Relaxed surfaces of Li5Ag4Sb3 (P31m)

Miller indices refer to the conventional cell with roughly a = 8.1 Å, c = 11.5 Å. A slab's termination, or an adsorbate's site, needn't be the most stable one. Unless it was free, the lattice is the bulk crystal's, which may come from another functional.

A (0001) slab (24 Ag, 30 Li and 18 Sb atoms), relaxed in r2SCAN with the first 28 atoms held:
72
Lattice="8.0994 0 0 0 14.0286 0 0 0 26.1713" pbc="T T F"
Li 4.05 2.338 11.671
Li 0 4.676 11.671
Li 0 9.352 11.671
Li 4.05 11.691 11.671
Ag 2.478 0 11.751
Ag 6.86 2.146 11.751
Ag 2.811 4.868 11.751
Ag 6.528 7.014 11.751
Ag 2.811 9.161 11.751
Ag 6.86 11.882 11.751
Sb 5.192 0 13.017
Sb 1.454 2.518 13.017
Sb 5.504 4.496 13.017
Sb 1.142 7.014 13.017
Sb 5.504 9.532 13.017
Sb 1.454 11.511 13.017
Ag 0 0 13.16
Ag 4.05 7.014 13.16
Ag 4.05 2.338 14.519
Ag 0 4.676 14.519
Ag 0 9.352 14.519
Ag 4.05 11.691 14.519
Li 2.397 0 14.662
Li 6.901 2.076 14.662
Li 2.851 4.938 14.662
Li 6.447 7.014 14.662
Li 2.851 9.091 14.662
Li 6.901 11.952 14.662
Li 5.325 0 7.607
Li 1.399 2.49 7.601
Li 1.399 11.539 7.601
Ag 0.016 0 7.994
Ag 4.083 7.014 8.055
Sb 2.632 0 8.831
Ag 4.065 2.343 8.77
Ag 0.008 4.683 8.822
Ag 0.008 9.346 8.822
Ag 4.065 11.686 8.77
Sb 6.808 2.249 8.903
Sb 2.747 4.731 8.905
Sb 2.747 9.298 8.905
Sb 6.808 11.78 8.903
Sb 6.689 7.014 8.966
Li 5.463 4.61 9.818
Li 1.247 7.014 9.842
Li 5.463 9.418 9.818
Li 5.249 0 10.249
Li 1.448 2.539 10.252
Li 1.448 11.49 10.252
Li 8.097 0 10.523
Li 4.077 7.014 10.528
Ag 5.46 4.533 15.835
Ag 1.158 7.014 15.837
Ag 5.46 9.496 15.835
Ag 5.233 0 16.118
Ag 1.471 2.504 16.102
Ag 1.471 11.525 16.102
Sb 0.047 0 16.255
Sb 3.975 7.014 16.922
Sb 4.112 2.347 17.357
Sb 8.047 4.682 17.422
Li 6.674 7.014 17.365
Sb 8.047 9.347 17.422
Sb 4.112 11.682 17.357
Li 2.652 4.608 17.494
Li 2.652 9.421 17.494
Li 2.544 0 17.61
Li 6.918 2.064 17.586
Li 6.918 11.964 17.586
Li 5.397 4.623 18.422
Li 1.312 7.014 18.43
Li 5.397 9.406 18.422

A (0001) slab (12 Ag, 15 Li and 9 Sb atoms), relaxed in r2SCAN with the first 18 atoms held:
36
Lattice="8.0994 0 0 -4.0497 7.0143 0 0 0 24.8805" pbc="T T F"
Li 5.186 0 10.128
Li 1.457 2.523 10.128
Li -2.593 4.491 10.128
Li 0 0 10.285
Li 4.05 2.338 11.671
Li 0 4.676 11.671
Ag 2.478 0 11.751
Ag -1.239 2.146 11.751
Ag 2.811 4.868 11.751
Sb 5.192 0 13.017
Sb 1.454 2.518 13.017
Sb -2.596 4.496 13.017
Ag 0 0 13.16
Ag 4.05 2.338 14.519
Ag 0 4.676 14.519
Li 2.397 0 14.662
Li -1.199 2.076 14.662
Li 2.851 4.938 14.662
Li 5.307 0 7.394
Li 1.396 2.418 7.394
Li -2.653 4.596 7.394
Ag 0 0 7.662
Ag 4.05 2.338 8.594
Ag 0 4.676 8.594
Sb 2.594 0 8.724
Sb -1.297 2.246 8.724
Sb 2.753 4.768 8.724
Sb 0 0 16.215
Ag 5.237 0 16.255
Ag 1.431 2.479 16.255
Ag -2.619 4.536 16.255
Sb 4.05 2.338 17.278
Sb 0 4.676 17.278
Li 2.511 0 17.595
Li -1.256 2.175 17.595
Li 2.794 4.839 17.595

A (2-1-11) slab (36 Ag, 45 Li and 27 Sb atoms), relaxed in r2SCAN with the first 40 atoms held:
108
Lattice="14.0286 0 0 7.0143 12.4485 0 0 0 25.6213" pbc="T T F"
Li 14.029 10.81 10.739
Li 7.014 7.54 10.762
Li 4.938 2.891 11.029
Li 9.091 2.891 11.029
Li 11.462 7.412 11.136
Li 16.595 7.412 11.136
Li 9.352 12.121 11.19
Li 18.705 12.121 11.19
Ag 7.014 1.081 11.674
Li 14.029 5.86 11.677
Li 7.014 10.292 11.762
Li 4.851 5.762 11.964
Li 9.177 5.762 11.964
Ag 2.338 2.366 12.116
Ag 11.691 2.366 12.116
Li 11.506 10.188 12.065
Li 16.552 10.188 12.065
Sb 14.029 0.574 12.708
Sb 7.014 4.171 12.737
Sb 14.029 8.725 12.701
Sb 9.209 8.644 12.936
Sb 18.849 8.644 12.936
Sb 4.496 0.472 13.002
Sb 9.532 0.472 13.002
Sb 11.691 5.012 13.027
Sb 16.367 5.012 13.027
Ag 14.029 11.391 13.559
Ag 14.029 3.432 13.7
Ag 7.014 6.863 13.663
Ag 9.161 11.283 13.873
Ag 18.897 11.283 13.873
Ag 4.504 3.335 13.983
Ag 9.525 3.335 13.983
Ag 11.691 7.876 14.012
Ag 16.367 7.876 14.012
Li 7.014 1.722 14.43
Li 14.029 6.223 14.592
Li 7.014 9.493 14.568
Li 2.076 1.574 14.859
Li 11.952 1.574 14.859
Li 4.641 0.605 7.638
Li 9.388 0.605 7.638
Li 11.681 4.212 7.679
Li 16.376 4.212 7.679
Li 9.405 8.61 7.729
Li 18.653 8.61 7.729
Li 7.014 6.817 7.959
Li 14.029 11.202 8.053
Ag 14.029 2.569 8.19
Li 11.975 7.207 8.272
Li 16.083 7.207 8.272
Ag 4.944 3.369 8.433
Ag 9.084 3.369 8.433
Li 9.265 11.472 8.403
Li 18.793 11.472 8.403
Sb 7.014 1.536 8.695
Sb 7.014 9.845 8.708
Sb 14.029 5.484 8.783
Sb 11.677 9.98 8.829
Sb 16.38 9.98 8.829
Sb 4.558 6.051 8.86
Sb 9.47 6.051 8.86
Sb 2.518 1.741 9.06
Sb 11.511 1.741 9.06
Ag 14.029 0.137 9.697
Ag 14.029 8.296 9.817
Ag 7.014 4.813 9.952
Ag 11.837 12.432 10.247
Ag 16.22 12.432 10.247
Ag 11.598 4.732 10.293
Ag 16.459 4.732 10.293
Ag 9.343 9.244 10.29
Ag 18.714 9.244 10.29
Li 14.029 3.057 10.778
Li 4.458 6.189 14.708
Li 9.571 6.189 14.708
Li 11.622 11.015 15.025
Li 16.436 11.015 15.025
Ag 7.014 12.232 15.4
Li 7.014 4.487 15.475
Li 14.029 8.92 15.502
Li 11.723 4.516 16.092
Li 16.334 4.516 16.092
Li 9.442 8.738 16.306
Li 18.615 8.738 16.306
Sb 7.014 7.207 16.583
Sb 14.029 3.028 16.658
Sb 14.029 11.462 16.662
Sb 4.683 3.303 16.848
Sb 9.346 3.303 16.848
Sb 11.794 7.327 16.821
Sb 16.263 7.327 16.821
Sb 9.307 11.471 16.946
Sb 18.75 11.471 16.946
Ag 7.014 1.934 17.151
Ag 14.029 5.733 17.181
Ag 7.014 9.89 17.242
Ag 4.696 0.437 17.278
Ag 9.332 0.437 17.278
Ag 4.616 6.02 17.299
Ag 9.412 6.02 17.299
Ag 2.355 1.883 17.412
Ag 11.674 1.883 17.412
Ag 11.722 9.988 17.398
Ag 16.335 9.988 17.398
Li 14.029 0.398 18.076
Li 7.014 4.631 18.144
Li 14.029 8.521 18.197

A (10-10) slab (24 Ag, 30 Li and 18 Sb atoms), relaxed in r2SCAN:
72
Lattice="8.0994 0 0 0 11.7713 0 0 0 26.5473" pbc="T T F"
Sb 5.283 2.476 7.049
Sb 7.982 6.381 7.147
Li 5.202 11.472 7.16
Li 0.325 0.256 7.343
Sb 2.747 10.153 7.363
Li 2.431 7.339 7.52
Li 5.521 8.202 7.473
Ag 5.528 5.219 7.726
Ag 2.905 1.118 7.787
Ag 7.851 3.589 7.758
Li 2.805 4.084 7.834
Ag 0.209 9.097 7.753
Ag 6.698 1.243 9.251
Sb 6.609 10.223 9.627
Sb 1.268 2.363 9.748
Ag 1.006 5.442 9.696
Sb 3.882 6.109 9.741
Li 6.65 7.132 9.667
Ag 3.959 8.909 9.719
Ag 4.269 2.581 9.772
Li 1.301 11.164 9.782
Li 4.119 11.561 9.787
Li 1.271 8.243 10.006
Li 6.504 4.145 10.07
Li 2.874 4.121 11.723
Ag 2.908 1.196 11.937
Li 8.08 1.091 11.957
Ag 8.074 9.766 12.014
Sb 2.787 10.171 12.048
Sb 8.022 6.721 12.068
Li 2.748 7.153 12.052
Ag 0.108 3.926 12.198
Ag 5.392 5.594 12.237
Li 5.451 8.459 12.216
Sb 5.536 2.49 12.302
Li 5.482 11.375 12.304
Sb 1.487 2.49 14.246
Li 1.432 11.375 14.243
Ag 4.158 3.926 14.349
Ag 1.342 5.594 14.31
Li 1.401 8.459 14.331
Sb 3.972 6.721 14.479
Li 6.798 7.153 14.495
Ag 4.024 9.766 14.533
Sb 6.837 10.171 14.5
Li 4.03 1.091 14.59
Ag 6.958 1.196 14.61
Li 6.924 4.121 14.824
Li 2.454 4.145 16.478
Li 5.32 8.243 16.542
Sb 5.318 2.363 16.799
Ag 0.22 2.581 16.776
Sb 7.932 6.109 16.806
Ag 8.009 8.909 16.829
Li 5.351 11.164 16.765
Li 0.07 11.561 16.761
Ag 5.056 5.442 16.851
Li 2.6 7.132 16.881
Sb 2.559 10.223 16.921
Ag 2.649 1.243 17.297
Li 6.854 4.084 18.714
Ag 6.955 1.118 18.761
Ag 3.801 3.589 18.789
Ag 1.479 5.219 18.822
Ag 4.259 9.097 18.795
Li 6.481 7.339 19.027
Li 1.472 8.202 19.074
Li 4.374 0.256 19.204
Sb 6.796 10.153 19.184
Sb 3.933 6.381 19.4
Li 1.152 11.472 19.387
Sb 1.234 2.476 19.498

A (2-1-12) slab (48 Ag, 60 Li and 36 Sb atoms), relaxed in r2SCAN with the first 57 atoms held:
144
Lattice="14.0286 0 0 0 14.2886 0 0 0 28.589" pbc="T T F"
Ag 0 7.127 11.51
Ag 4.676 8.01 12.118
Ag 9.352 8.01 12.118
Ag 2.338 0.914 12.151
Ag 11.691 0.914 12.151
Li 7.014 6.261 12.233
Sb 0 13.317 12.24
Sb 4.496 13.14 12.497
Sb 9.532 13.14 12.497
Li 2.566 6.037 12.559
Li 11.462 6.037 12.559
Ag 7.014 11.517 12.623
Li 0 4.398 12.664
Li 4.851 4.226 12.914
Li 9.177 4.226 12.914
Ag 2.146 11.329 12.897
Ag 11.882 11.329 12.897
Li 0 9.418 13.087
Sb 7.014 2.486 13.233
Sb 2.338 3.219 13.737
Sb 11.691 3.219 13.737
Li 7.014 8.645 13.934
Li 4.676 10.56 13.873
Li 9.352 10.56 13.873
Ag 0 1.516 13.962
Ag 4.504 1.347 14.208
Ag 9.525 1.347 14.208
Li 2.523 8.463 14.198
Li 11.506 8.463 14.198
Li 7.014 13.961 14.207
Sb 0 6.883 14.418
Sb 4.82 6.742 14.623
Sb 9.209 6.742 14.623
Li 2.076 13.704 14.581
Li 11.952 13.704 14.581
Ag 0 11.787 14.716
Ag 7.014 4.831 14.846
Ag 2.338 5.714 15.454
Ag 11.691 5.714 15.454
Ag 4.676 12.907 15.487
Ag 9.352 12.907 15.487
Li 0 3.966 15.569
Sb 7.014 11.022 15.576
Sb 2.518 10.845 15.833
Sb 11.511 10.845 15.833
Li 4.448 3.741 15.895
Li 9.581 3.741 15.895
Li 7.014 2.102 16
Ag 0 9.221 15.959
Ag 4.868 9.033 16.233
Ag 9.161 9.033 16.233
Li 2.163 1.93 16.25
Li 11.866 1.93 16.25
Li 7.014 7.123 16.423
Sb 0 0.191 16.569
Sb 4.676 0.923 17.073
Sb 9.352 0.923 17.073
Li 4.645 0.764 7.454
Li 9.383 0.764 7.454
Li 7.014 12.912 7.47
Li 2.354 12.935 7.576
Li 11.675 12.935 7.576
Sb 4.694 11.383 7.856
Sb 9.334 11.383 7.856
Sb 0 11.462 7.871
Ag 7.014 9.994 8.422
Sb 7.014 1.291 8.81
Li 7.014 5.722 8.824
Ag 0 14.108 8.772
Ag 2.341 10.491 8.966
Ag 11.687 10.491 8.966
Sb 2.506 1.195 9.136
Sb 11.523 1.195 9.136
Ag 4.717 3.057 9.125
Ag 9.311 3.057 9.125
Li 0 8.812 9.185
Li 4.694 8.487 9.328
Li 9.335 8.487 9.328
Li 2.207 6.398 9.649
Li 11.821 6.398 9.649
Ag 4.681 13.542 9.637
Ag 9.347 13.542 9.637
Sb 0 4.918 9.867
Li 7.014 11.962 9.964
Li 0 2.145 10.303
Sb 4.714 5.575 10.296
Sb 9.314 5.575 10.296
Li 2.118 12.955 10.425
Li 11.91 12.955 10.425
Ag 7.014 3.81 10.748
Li 0 11.026 10.692
Ag 2.434 3.717 10.827
Ag 11.595 3.717 10.827
Li 4.493 10.834 10.823
Li 9.536 10.834 10.823
Sb 7.014 9.19 11.128
Li 4.851 1.604 11.318
Li 9.178 1.604 11.318
Sb 2.215 8.999 11.282
Sb 11.814 8.999 11.282
Ag 7.014 14.18 11.321
Li 2.393 8.312 17.3
Li 11.636 8.312 17.3
Ag 7.014 13.485 17.325
Li 0 6.349 17.371
Li 0 11.745 17.414
Ag 2.514 13.399 17.568
Ag 11.514 13.399 17.568
Li 4.513 6.139 17.733
Li 9.516 6.139 17.733
Li 4.938 11.434 17.747
Li 9.091 11.434 17.747
Sb 7.014 4.59 17.846
Ag 0 2.564 18.017
Sb 2.142 4.365 18.108
Sb 11.887 4.365 18.108
Ag 7.014 9.717 18.082
Ag 4.659 3.382 18.495
Ag 9.37 3.382 18.495
Ag 2.248 10.813 18.642
Ag 11.78 10.813 18.642
Li 7.014 1.734 18.696
Sb 0 8.87 18.938
Li 2.535 1.424 19.097
Li 11.494 1.424 19.097
Ag 7.014 7.083 19.122
Sb 4.519 8.436 19.385
Sb 9.509 8.436 19.385
Li 0 14.002 19.386
Ag 2.252 6.716 19.549
Ag 11.776 6.716 19.549
Li 4.837 13.754 19.564
Li 9.192 13.754 19.564
Sb 7.014 12.14 19.914
Li 0 4.689 19.98
Ag 4.463 11.078 20.35
Ag 9.565 11.078 20.35
Ag 0 11.476 20.267
Sb 2.37 12.95 20.529
Sb 11.659 12.95 20.529
Li 7.014 9.458 20.775
Li 2.192 9.321 20.876
Li 11.836 9.321 20.876
Ag 0 7.075 21.172
